Relaxed structures: Fm-3m LiCl(100) on P43212 ZnP2(001)

2 cells of LiCl(100) on 1 of ZnP2(001), with [010] along [100]; the film is strained by −0.9% and −0.9% in the plane and +0.8% along its normal. The learned potential PET-MAD placed the film on the substrate, for up to three pairs of terminations. DFT then relaxed up to 6 Å on each side of the interface, with the rest of the substrate held and the rest of the film rigid, and the same atoms of each slab alone.

The interface (16 Cl, 16 Li, 16 P and 8 Zn atoms), relaxed in r2SCAN+rVV10:
56
Lattice="5.0366 0 0 0 5.0366 0 0 0 50.4" pbc="T T F"
P 3.63 1.012 6.662
Zn 2.032 4.403 7.069
P 2.632 2.392 8.011
P 0.034 0.035 8.057
P 0.971 1.59 9.255
Zn 4.339 3.268 9.401
Zn 1.743 0.681 11.254
P 3.431 4.037 11.408
P 2.56 2.422 12.637
P 4.995 4.94 12.602
P 4.124 1.519 13.831
Zn 0.775 3.2 13.985
Zn 3.2 0.775 15.846
P 1.519 4.124 16
P 2.422 2.56 17.194
P 4.94 4.995 17.228
P 4.049 3.419 18.422
Zn 0.69 1.729 18.579
Zn 3.3 4.308 20.442
P 1.595 0.933 20.582
P 2.441 2.576 21.807
P 0.065 5.03 21.809
Zn 4.407 1.967 22.861
P 1.057 3.554 23.132
Cl 3.494 2.993 25.802
Cl 0.929 0.57 25.891
Li 0.989 3.091 25.893
Li 3.438 0.467 26.06
Li 0.945 0.506 28.414
Cl 0.961 3.025 28.434
Li 3.483 2.99 28.418
Cl 3.466 0.482 28.459
Cl 0.956 0.488 30.998
Li 3.474 0.488 30.998
Li 0.956 3.006 30.998
Cl 3.474 3.006 30.998
Li 0.956 0.488 33.56
Cl 3.474 0.488 33.56
Cl 0.956 3.006 33.56
Li 3.474 3.006 33.56
Cl 0.956 0.488 36.122
Li 3.474 0.488 36.122
Li 0.956 3.006 36.122
Cl 3.474 3.006 36.122
Li 0.956 0.488 38.685
Cl 3.474 0.488 38.685
Cl 0.956 3.006 38.685
Li 3.474 3.006 38.685
Cl 0.956 0.487 41.219
Cl 3.474 3.005 41.219
Li 3.482 0.493 41.285
Li 0.964 3.012 41.285
Li 0.959 0.491 43.659
Li 3.477 3.01 43.659
Cl 3.477 0.487 43.837
Cl 0.958 3.006 43.837

The strained slab of Fm-3m LiCl(100) alone (16 Cl and 16 Li atoms), relaxed in r2SCAN+rVV10:
32
Lattice="5.0366 0 0 0 5.0366 0 0 0 32" pbc="T T F"
Cl 0.981 0.348 7.005
Cl 3.501 2.869 7.005
Li 3.499 0.359 7.196
Li 0.986 2.869 7.194
Li 0.983 0.355 9.54
Li 3.501 2.874 9.539
Cl 3.501 0.347 9.621
Cl 0.981 2.869 9.621
Cl 0.981 0.35 12.155
Li 3.499 0.35 12.155
Li 0.981 2.868 12.155
Cl 3.499 2.868 12.155
Li 0.981 0.35 14.718
Cl 3.499 0.35 14.718
Cl 0.981 2.868 14.718
Li 3.499 2.868 14.718
Cl 0.981 0.35 17.28
Li 3.499 0.35 17.28
Li 0.981 2.868 17.28
Cl 3.499 2.868 17.28
Li 0.981 0.35 19.843
Cl 3.499 0.35 19.843
Cl 0.981 2.868 19.843
Li 3.499 2.868 19.843
Cl 0.981 0.348 22.377
Li 3.508 0.355 22.443
Li 0.989 2.873 22.443
Cl 3.499 2.867 22.377
Li 0.984 0.353 24.817
Li 3.502 2.872 24.817
Cl 3.502 0.349 24.995
Cl 0.984 2.867 24.995
